Relaxed structures from a DFT study of one impact of a neutral 35 eV Ar atom on bare monoclinic HfO2(-111); incident along the normal, aimed at a point 0.1 Å from the highest atom, on a line that passes 0.10 Å from O at the top and 1.82 Å from Hf 0.9 Å below the top

They can include metastable forms, forms that only their symmetry keeps from distorting, and reference structures, such as a clean host or a free molecule. Many lattices were held, and may come from another functional. Learned potentials proposed many of the starting structures, and made any amorphous part.

A slab after an impact (48 Hf and 96 O atoms), relaxed in r2SCAN with the first 27 atoms held:
144
Lattice="11.8704 0 0 -4.9449 11.0328 0 0 0 26" pbc="T T F"
O 7.925 3.174 2
O 2.319 6.852 2
O -3.286 10.529 2
O 10.59 0.416 2.448
O 4.985 4.093 2.448
O -0.62 7.771 2.448
O 4.385 0.5 2.553
O -1.22 4.177 2.553
O 5.045 7.855 2.553
O 8.164 0.628 2.949
Hf 9.442 2.306 2.904
O 2.559 4.306 2.949
Hf 3.837 5.984 2.904
O -3.046 7.983 2.949
Hf -1.768 9.662 2.904
O 1.771 1.988 3.136
O 8.036 5.665 3.136
O 2.431 9.343 3.136
Hf 3.791 2.556 3.16
Hf -1.815 6.234 3.16
Hf 4.451 9.911 3.16
Hf 6.25 0.095 3.445
Hf 0.579 0.316 3.425
Hf 0.645 3.773 3.445
Hf 6.844 3.994 3.425
Hf 6.911 7.45 3.445
Hf 1.239 7.671 3.425
O 5.832 2.098 3.945
O 6.497 9.451 3.94
O 0.223 5.776 3.953
O -0.573 2.203 4.153
O 5.69 5.882 4.155
O 0.088 9.56 4.159
O 8.524 3.059 4.503
O 2.913 6.74 4.499
O -2.686 10.429 4.497
O 3.726 2.902 5.123
O -1.878 6.569 5.136
O 4.391 10.256 5.121
O 6.639 0.163 5.505
O 1.036 3.838 5.507
O 7.307 7.512 5.506
O 0.238 0.261 5.739
O 6.507 3.954 5.736
O 0.895 7.627 5.751
Hf 6.155 9.366 6.039
Hf 5.486 2.029 6.057
Hf -0.124 5.703 6.077
O 4.221 0.414 6.244
O -1.386 4.087 6.239
O 4.875 7.766 6.22
Hf -0.269 2.241 6.281
Hf 5.987 5.926 6.288
Hf 0.38 9.609 6.302
Hf 8.533 3.49 6.501
Hf 2.92 7.173 6.496
O -1.555 9.016 6.541
Hf -2.673 10.84 6.495
O 9.666 1.667 6.596
O 4.049 5.356 6.591
Hf 8.377 0.108 6.758
Hf 2.777 3.777 6.764
Hf -2.807 7.44 6.778
O 1.805 1.808 7.07
O 8.057 5.499 7.086
O 2.433 9.187 7.08
O 7.235 1.929 7.283
O 1.628 5.604 7.299
O -3.97 9.267 7.294
O 4.473 2.866 7.607
O 5.121 10.18 7.592
O -1.132 6.517 7.665
O -0.205 2.677 8.307
O 6.037 6.351 8.33
O 0.384 10.01 8.362
O 8.879 3.58 8.701
O 3.247 7.283 8.69
O -2.321 10.918 8.712
O 8.053 0.027 8.889
O 2.43 3.689 8.901
O -3.13 7.381 8.926
Hf 1.483 1.724 9.207
Hf 7.717 5.42 9.207
Hf 2.075 9.114 9.196
O 0.193 0.138 9.323
O 6.467 3.835 9.357
O 0.832 7.516 9.4
Hf 7.539 2.031 9.539
Hf 1.989 5.704 9.525
Hf -3.626 9.371 9.494
Hf 4.479 3.274 9.634
Hf 5.193 10.573 9.575
O 5.621 1.422 9.711
Hf -1.094 6.939 9.736
O 6.292 8.767 9.749
Hf -1.218 3.503 9.846
O 0.031 5.098 9.792
Hf 4.988 7.141 9.893
Hf -0.596 10.885 9.981
O 9.633 1.533 10.167
O 4.015 5.26 10.177
O -1.595 8.923 10.323
O 3.857 9.061 10.426
O 3.215 1.686 10.469
O 9.447 5.339 10.494
O 0.432 2.479 10.799
O 6.786 6.305 10.839
O 1.194 10.015 10.861
O 2.019 6.198 11.503
O -3.617 9.839 11.499
O 7.626 2.316 11.598
O 4.985 3.32 11.62
O 5.509 10.687 11.721
O -0.813 6.974 11.874
O 10.304 3.356 11.95
O 4.638 7.139 12.002
O -0.911 10.822 12.123
Hf 9.438 1.397 12.242
O 2.355 3.607 12.357
Hf 4.229 9.134 12.476
Hf -2.083 5.293 12.576
Hf -1.901 8.86 12.559
Hf 3.625 1.901 12.689
Hf 0.454 2.988 12.741
Hf 3.672 5.131 12.744
Hf 6.673 6.862 12.752
O -3.17 7.115 12.845
Hf 1.135 10.34 12.828
O 2.361 8.586 13.019
O 3.245 10.962 12.982
Hf 6.339 3.283 13.081
Hf 1.042 6.899 13.061
Hf -4.488 10.618 13.1
O 1.707 1.307 13.194
O 8.14 4.398 13.302
O 5.727 1.277 13.378
O -0.175 4.961 13.404
O 5.698 5.304 13.435
O 6.087 8.792 13.407
O 11.076 1.409 13.497
O -0.072 8.78 13.558
O 4.33 3.324 13.955
O 2.513 5.986 14.044
O -3.039 9.662 13.99
